Relaxed structures from a DFT study of these cases:
- the etch step (*Ge)2GeF2 + F2(g) → (*Ge)GeF3 + *GeF (F2 breaking the Ge-Ge back bond; once the site has reacted with 1 HF) on Ge(100)-(2×1), with one H on each dimer atom
- the etch step F2(g) → F (on a further Ge) + F (on the site's own Ge), with none of the surface's bonds parted (the first reaction of F2 near the Ge-Ge back bond of (*Ge)2GeF2; once the site has reacted with 1 HF) on Ge(100)-(2×1), with one H on each dimer atom

They can include metastable forms, forms that only their symmetry keeps from distorting, and reference structures, such as a clean host or a free molecule. Many lattices were held, and may come from another functional. Learned potentials proposed many of the starting structures, and made any amorphous part.

A slab (1 F, 56 Ge and 23 H atoms), relaxed in r2SCAN+rVV10 with the first 32 atoms held:
80
Lattice="11.3135 0 0 0 11.3135 0 0 0 22.5" pbc="T T F"
H 3.677 0.849 6.007
H 9.331 0.846 6
H 4.808 1.98 6.007
H 10.467 1.982 6
H 0.846 3.674 6
H 6.505 3.677 6.007
H 1.982 4.811 6
H 7.637 4.808 6.007
H 3.674 6.503 6
H 9.334 6.505 6.007
H 4.811 7.639 6
H 10.465 7.637 6.007
H 0.849 9.334 6.007
H 6.503 9.331 6
H 1.98 10.465 6.007
H 7.639 10.467 6
Ge 2.828 0 6.937
Ge 8.485 0 6.937
Ge 0 2.828 6.937
Ge 5.657 2.828 6.937
Ge 2.828 5.657 6.937
Ge 8.485 5.657 6.937
Ge 0 8.485 6.937
Ge 5.657 8.485 6.937
Ge 1.414 1.414 8.352
Ge 7.071 1.414 8.352
Ge 4.243 4.243 8.352
Ge 9.899 4.243 8.352
Ge 1.414 7.071 8.352
Ge 7.071 7.071 8.352
Ge 4.243 9.899 8.352
Ge 9.899 9.899 8.352
Ge 11.292 0.022 9.763
Ge 8.51 2.804 9.764
Ge 2.808 2.85 9.761
Ge 0.021 5.634 9.761
Ge 5.635 5.679 9.763
Ge 2.851 8.463 9.763
Ge 8.463 8.506 9.761
Ge 5.68 11.293 9.761
Ge 4.245 1.415 11.093
Ge 7.074 4.244 11.093
Ge 9.901 7.073 11.093
Ge 1.419 9.902 11.095
Ge 9.904 1.414 11.266
Ge 1.414 4.242 11.256
Ge 4.244 7.072 11.263
Ge 7.074 9.904 11.257
Ge 5.662 2.828 12.463
Ge 8.49 5.654 12.463
Ge 0.006 8.484 12.461
Ge 2.837 11.312 12.465
Ge 0.011 2.825 12.727
Ge 2.822 5.658 12.72
Ge 5.658 8.494 12.718
Ge 8.493 11.306 12.727
Ge 1.506 1.332 14.025
Ge 7 1.491 14.02
Ge 4.298 4.15 14.016
Ge 9.833 4.322 14.022
Ge 7.169 7.022 14.015
Ge 1.341 7.157 14.024
Ge 9.991 9.816 14.023
Ge 4.171 9.983 14.027
Ge 6.211 5.109 15.208
Ge 5.142 0.529 15.292
Ge 3.366 2.288 15.299
Ge 7.984 3.339 15.282
Ge 10.797 6.184 15.29
Ge 9.033 7.956 15.295
Ge 2.309 9.017 15.291
Ge 0.539 10.784 15.287
H 5.525 0.146 16.74
H 2.98 2.679 16.743
H 8.329 2.99 16.74
H 11.177 5.801 16.738
H 8.64 8.34 16.738
H 2.688 8.632 16.739
H 0.154 11.165 16.735
F 5.777 5.538 16.866

A slab (2 F, 56 Ge and 24 H atoms), relaxed in r2SCAN+rVV10 with the first 32 atoms held:
82
Lattice="11.3135 0 0 0 11.3135 0 0 0 22.5" pbc="T T F"
H 3.677 0.849 6.007
H 9.331 0.846 6
H 4.808 1.98 6.007
H 10.467 1.982 6
H 0.846 3.674 6
H 6.505 3.677 6.007
H 1.982 4.811 6
H 7.637 4.808 6.007
H 3.674 6.503 6
H 9.334 6.505 6.007
H 4.811 7.639 6
H 10.465 7.637 6.007
H 0.849 9.334 6.007
H 6.503 9.331 6
H 1.98 10.465 6.007
H 7.639 10.467 6
Ge 2.828 0 6.937
Ge 8.485 0 6.937
Ge 0 2.828 6.937
Ge 5.657 2.828 6.937
Ge 2.828 5.657 6.937
Ge 8.485 5.657 6.937
Ge 0 8.485 6.937
Ge 5.657 8.485 6.937
Ge 1.414 1.414 8.352
Ge 7.071 1.414 8.352
Ge 4.243 4.243 8.352
Ge 9.899 4.243 8.352
Ge 1.414 7.071 8.352
Ge 7.071 7.071 8.352
Ge 4.243 9.899 8.352
Ge 9.899 9.899 8.352
Ge 11.29 0.023 9.764
Ge 2.826 2.844 9.763
Ge 8.514 2.799 9.766
Ge 0.003 5.643 9.759
Ge 5.628 5.686 9.765
Ge 2.848 8.466 9.764
Ge 8.469 8.488 9.763
Ge 5.671 11.31 9.758
Ge 4.267 1.434 11.135
Ge 7.071 4.245 11.084
Ge 9.881 7.049 11.136
Ge 1.414 9.901 11.096
Ge 1.41 4.244 11.211
Ge 7.07 9.906 11.212
Ge 9.903 1.411 11.273
Ge 4.238 7.076 11.269
Ge 2.833 0.002 12.467
Ge 5.705 2.861 12.514
Ge 8.456 5.609 12.515
Ge 11.311 8.484 12.469
Ge 0.031 2.848 12.696
Ge 2.777 5.659 12.689
Ge 5.654 8.537 12.691
Ge 8.465 11.285 12.697
Ge 1.489 1.334 14.014
Ge 7.016 1.458 14.033
Ge 4.225 4.134 13.99
Ge 9.855 4.291 14.032
Ge 7.185 7.091 13.99
Ge 1.329 7.156 14.033
Ge 9.978 9.826 14.016
Ge 4.15 9.979 14.034
Ge 5.581 5.737 15.226
Ge 5.131 0.521 15.296
Ge 3.345 2.272 15.307
Ge 10.789 6.176 15.296
Ge 9.044 7.968 15.31
Ge 2.293 9.012 15.304
Ge 0.529 10.784 15.274
Ge 8.588 2.721 15.399
H 9.62 1.689 15.891
F 4.421 6.9 15.878
H 7.943 3.369 16.62
H 5.508 0.145 16.745
H 2.965 2.688 16.744
F 6.224 5.089 16.721
H 11.168 5.8 16.746
H 8.63 8.345 16.748
H 0.137 11.179 16.716
H 2.632 8.675 16.766

A slab (2 F, 56 Ge and 24 H atoms), relaxed in r2SCAN+rVV10 with the first 32 atoms held:
82
Lattice="11.3135 0 0 0 11.3135 0 0 0 25" pbc="T T F"
H 3.677 0.849 6.007
H 9.331 0.846 6
H 4.808 1.98 6.007
H 10.467 1.982 6
H 0.846 3.674 6
H 6.505 3.677 6.007
H 1.982 4.811 6
H 7.637 4.808 6.007
H 3.674 6.503 6
H 9.334 6.505 6.007
H 4.811 7.639 6
H 10.465 7.637 6.007
H 0.849 9.334 6.007
H 6.503 9.331 6
H 1.98 10.465 6.007
H 7.639 10.467 6
Ge 2.828 0 6.937
Ge 8.485 0 6.937
Ge 0 2.828 6.937
Ge 5.657 2.828 6.937
Ge 2.828 5.657 6.937
Ge 8.485 5.657 6.937
Ge 0 8.485 6.937
Ge 5.657 8.485 6.937
Ge 1.414 1.414 8.352
Ge 7.071 1.414 8.352
Ge 4.243 4.243 8.352
Ge 9.899 4.243 8.352
Ge 1.414 7.071 8.352
Ge 7.071 7.071 8.352
Ge 4.243 9.899 8.352
Ge 9.899 9.899 8.352
Ge 11.292 0.021 9.763
Ge 2.826 2.845 9.765
Ge 8.516 2.797 9.765
Ge 0.005 5.642 9.759
Ge 5.629 5.684 9.763
Ge 2.851 8.464 9.762
Ge 8.468 8.488 9.766
Ge 5.67 11.31 9.759
Ge 4.265 1.433 11.137
Ge 7.068 4.241 11.083
Ge 9.881 7.046 11.136
Ge 1.414 9.898 11.093
Ge 1.41 4.242 11.214
Ge 7.066 9.903 11.214
Ge 9.903 1.407 11.273
Ge 4.238 7.072 11.267
Ge 2.83 -0.001 12.466
Ge 5.705 2.858 12.517
Ge 8.454 5.604 12.514
Ge -0.001 8.48 12.466
Ge 0.031 2.845 12.696
Ge 2.779 5.658 12.691
Ge 5.651 8.533 12.692
Ge 8.462 11.281 12.696
Ge 1.488 1.333 14.012
Ge 7.018 1.456 14.033
Ge 4.228 4.135 13.991
Ge 9.856 4.289 14.032
Ge 7.179 7.084 13.987
Ge 1.331 7.158 14.033
Ge 9.976 9.821 14.01
Ge 4.151 9.981 14.033
Ge 5.568 5.748 15.23
Ge 5.129 0.524 15.292
Ge 3.343 2.274 15.303
Ge 10.788 6.178 15.291
Ge 9.038 7.965 15.304
Ge 2.293 9.017 15.301
Ge 0.525 10.783 15.269
Ge 8.578 2.731 15.405
F 4.392 6.925 15.826
H 9.601 1.707 15.946
H 7.899 3.411 16.601
H 5.503 0.148 16.743
H 2.966 2.685 16.742
H 11.164 5.804 16.742
H 8.627 8.342 16.743
H 0.131 11.179 16.711
F 6.172 5.144 16.759
H 2.627 8.685 16.766

A slab (4 F, 56 Ge and 24 H atoms), relaxed in r2SCAN+rVV10 with the first 32 atoms held:
84
Lattice="11.3135 0 0 0 11.3135 0 0 0 25" pbc="T T F"
H 3.677 0.849 6.007
H 9.331 0.846 6
H 4.808 1.98 6.007
H 10.467 1.982 6
H 0.846 3.674 6
H 6.505 3.677 6.007
H 1.982 4.811 6
H 7.637 4.808 6.007
H 3.674 6.503 6
H 9.334 6.505 6.007
H 4.811 7.639 6
H 10.465 7.637 6.007
H 0.849 9.334 6.007
H 6.503 9.331 6
H 1.98 10.465 6.007
H 7.639 10.467 6
Ge 2.828 0 6.937
Ge 8.485 0 6.937
Ge 0 2.828 6.937
Ge 5.657 2.828 6.937
Ge 2.828 5.657 6.937
Ge 8.485 5.657 6.937
Ge 0 8.485 6.937
Ge 5.657 8.485 6.937
Ge 1.414 1.414 8.352
Ge 7.071 1.414 8.352
Ge 4.243 4.243 8.352
Ge 9.899 4.243 8.352
Ge 1.414 7.071 8.352
Ge 7.071 7.071 8.352
Ge 4.243 9.899 8.352
Ge 9.899 9.899 8.352
Ge 2.837 8.478 9.75
Ge 11.282 0.022 9.777
Ge 2.83 2.844 9.774
Ge 8.518 2.795 9.761
Ge 0.012 5.636 9.763
Ge 5.625 5.685 9.768
Ge 8.48 8.483 9.777
Ge 5.675 11.308 9.764
Ge 7.075 4.238 11.082
Ge 1.405 9.875 11.123
Ge 4.274 1.436 11.153
Ge 1.421 4.244 11.24
Ge 9.912 7.039 11.17
Ge 4.223 7.103 11.25
Ge 7.085 9.896 11.224
Ge 9.907 1.418 11.289
Ge 2.82 0.007 12.471
Ge 5.718 2.873 12.535
Ge 8.428 5.608 12.535
Ge 0.05 8.423 12.534
Ge 0.021 2.87 12.735
Ge 2.782 5.71 12.704
Ge 5.628 8.535 12.7
Ge 8.476 11.274 12.705
Ge 1.502 1.354 14.017
Ge 4.276 4.202 14.022
Ge 7.088 7.046 13.97
Ge 9.997 9.788 14.019
Ge 4.144 9.993 14.036
Ge 7.014 1.446 14.062
Ge 9.816 4.296 14.077
Ge 1.559 6.866 14.588
Ge 5.115 0.529 15.316
Ge 3.364 2.316 15.331
Ge 8.938 7.955 15.298
Ge 0.545 10.784 15.299
Ge 8.647 2.632 15.427
Ge 10.66 6.171 15.416
Ge 2.338 9.058 15.402
H 9.72 1.553 15.716
Ge 5.623 5.549 15.749
F 2.478 5.782 15.752
F 7.307 5.408 16.316
F 5.061 7.097 16.345
H 5.51 0.118 16.75
H 8.534 8.387 16.72
H 0.147 11.195 16.735
H 2.927 2.687 16.755
H 8.091 3.124 16.763
H 10.859 5.718 16.878
H 2.795 8.895 16.866
F 5.032 4.511 17.035

A slab (4 F, 56 Ge and 24 H atoms), relaxed in r2SCAN+rVV10 with the first 32 atoms held:
84
Lattice="11.3135 0 0 0 11.3135 0 0 0 25" pbc="T T F"
H 3.677 0.849 6.007
H 9.331 0.846 6
H 4.808 1.98 6.007
H 10.467 1.982 6
H 0.846 3.674 6
H 6.505 3.677 6.007
H 1.982 4.811 6
H 7.637 4.808 6.007
H 3.674 6.503 6
H 9.334 6.505 6.007
H 4.811 7.639 6
H 10.465 7.637 6.007
H 0.849 9.334 6.007
H 6.503 9.331 6
H 1.98 10.465 6.007
H 7.639 10.467 6
Ge 2.828 0 6.937
Ge 8.485 0 6.937
Ge 0 2.828 6.937
Ge 5.657 2.828 6.937
Ge 2.828 5.657 6.937
Ge 8.485 5.657 6.937
Ge 0 8.485 6.937
Ge 5.657 8.485 6.937
Ge 1.414 1.414 8.352
Ge 7.071 1.414 8.352
Ge 4.243 4.243 8.352
Ge 9.899 4.243 8.352
Ge 1.414 7.071 8.352
Ge 7.071 7.071 8.352
Ge 4.243 9.899 8.352
Ge 9.899 9.899 8.352
Ge 5.679 11.295 9.736
Ge 11.292 0.023 9.763
Ge 8.519 2.802 9.764
Ge 2.815 2.851 9.764
Ge 0 5.645 9.784
Ge 5.633 5.682 9.763
Ge 2.855 8.46 9.761
Ge 8.473 8.482 9.77
Ge 4.239 1.383 11.084
Ge 7.057 4.227 11.087
Ge 1.408 9.885 11.086
Ge 9.844 7.029 11.174
Ge 7.092 9.93 11.204
Ge 9.916 1.425 11.272
Ge 1.438 4.262 11.251
Ge 4.265 7.089 11.267
Ge 5.7 2.765 12.439
Ge 0.003 8.468 12.461
Ge 2.821 11.299 12.461
Ge 8.408 5.571 12.576
Ge 0.029 2.864 12.714
Ge 2.833 5.693 12.737
Ge 5.663 8.583 12.669
Ge 8.486 11.304 12.704
Ge 4.224 3.998 13.907
Ge 1.497 1.34 14.007
Ge 7.016 1.456 14.035
Ge 1.337 7.169 14.046
Ge 7.205 7.188 13.982
Ge 10.027 9.86 13.993
Ge 4.153 9.986 14.036
Ge 9.846 4.288 14.08
F 5.611 4.632 14.943
Ge 5.147 0.499 15.31
Ge 3.352 2.231 15.324
Ge 10.788 6.201 15.302
Ge 9.088 8.034 15.285
Ge 2.303 9.023 15.313
Ge 0.553 10.804 15.275
Ge 8.469 2.813 15.448
F 4.01 6.457 15.716
Ge 5.743 6.708 15.85
H 9.422 1.836 16.175
H 7.675 3.606 16.496
F 5.623 8.346 16.506
H 2.969 2.718 16.735
H 8.64 8.393 16.715
H 0.133 11.207 16.706
H 5.527 0.115 16.753
H 11.157 5.848 16.759
H 2.656 8.681 16.769
F 6.227 5.85 17.269

A slab (4 F, 56 Ge and 24 H atoms), relaxed in r2SCAN+rVV10 with the first 32 atoms held:
84
Lattice="11.3135 0 0 0 11.3135 0 0 0 25" pbc="T T F"
H 3.677 0.849 6.007
H 9.331 0.846 6
H 4.808 1.98 6.007
H 10.467 1.982 6
H 0.846 3.674 6
H 6.505 3.677 6.007
H 1.982 4.811 6
H 7.637 4.808 6.007
H 3.674 6.503 6
H 9.334 6.505 6.007
H 4.811 7.639 6
H 10.465 7.637 6.007
H 0.849 9.334 6.007
H 6.503 9.331 6
H 1.98 10.465 6.007
H 7.639 10.467 6
Ge 2.828 0 6.937
Ge 8.485 0 6.937
Ge 0 2.828 6.937
Ge 5.657 2.828 6.937
Ge 2.828 5.657 6.937
Ge 8.485 5.657 6.937
Ge 0 8.485 6.937
Ge 5.657 8.485 6.937
Ge 1.414 1.414 8.352
Ge 7.071 1.414 8.352
Ge 4.243 4.243 8.352
Ge 9.899 4.243 8.352
Ge 1.414 7.071 8.352
Ge 7.071 7.071 8.352
Ge 4.243 9.899 8.352
Ge 9.899 9.899 8.352
Ge 5.661 0.02 9.74
Ge 11.288 0.021 9.765
Ge 2.828 2.848 9.77
Ge 8.515 2.795 9.767
Ge 0.007 5.638 9.783
Ge 5.632 5.677 9.764
Ge 2.851 8.453 9.758
Ge 8.479 8.478 9.761
Ge 4.258 1.429 11.147
Ge 7.056 4.222 11.091
Ge 1.405 9.878 11.082
Ge 1.444 4.25 11.246
Ge 9.849 7.021 11.169
Ge 7.098 9.954 11.15
Ge 9.908 1.418 11.278
Ge 4.252 7.076 11.262
Ge 5.724 2.822 12.546
Ge 11.31 8.459 12.465
Ge 2.809 11.299 12.451
Ge 8.404 5.563 12.572
Ge 5.649 8.628 12.582
Ge 0.026 2.861 12.701
Ge 2.828 5.672 12.744
Ge 8.471 11.282 12.699
Ge 7.187 7.261 13.882
Ge 1.45 1.298 13.991
Ge 4.225 4.067 14.027
Ge 1.314 7.135 14.046
Ge 9.984 9.806 14.011
Ge 4.157 9.983 14.002
Ge 7.025 1.422 14.084
Ge 9.837 4.259 14.083
F 5.716 6.745 14.896
Ge 5.109 0.497 15.312
Ge 3.288 2.197 15.289
Ge 10.759 6.168 15.316
Ge 9.026 7.971 15.317
Ge 2.32 8.988 15.278
Ge 0.539 10.746 15.273
Ge 8.74 2.54 15.417
H 9.827 1.437 15.521
Ge 5.568 4.825 15.916
F 7.304 5.14 15.919
H 2.894 2.634 16.713
H 8.567 8.361 16.734
H 2.722 8.62 16.721
H 0.164 11.132 16.721
H 5.457 0.087 16.757
H 8.346 2.942 16.836
F 5.717 3.291 16.795
H 11.139 5.824 16.772
F 4.888 5.78 17.183
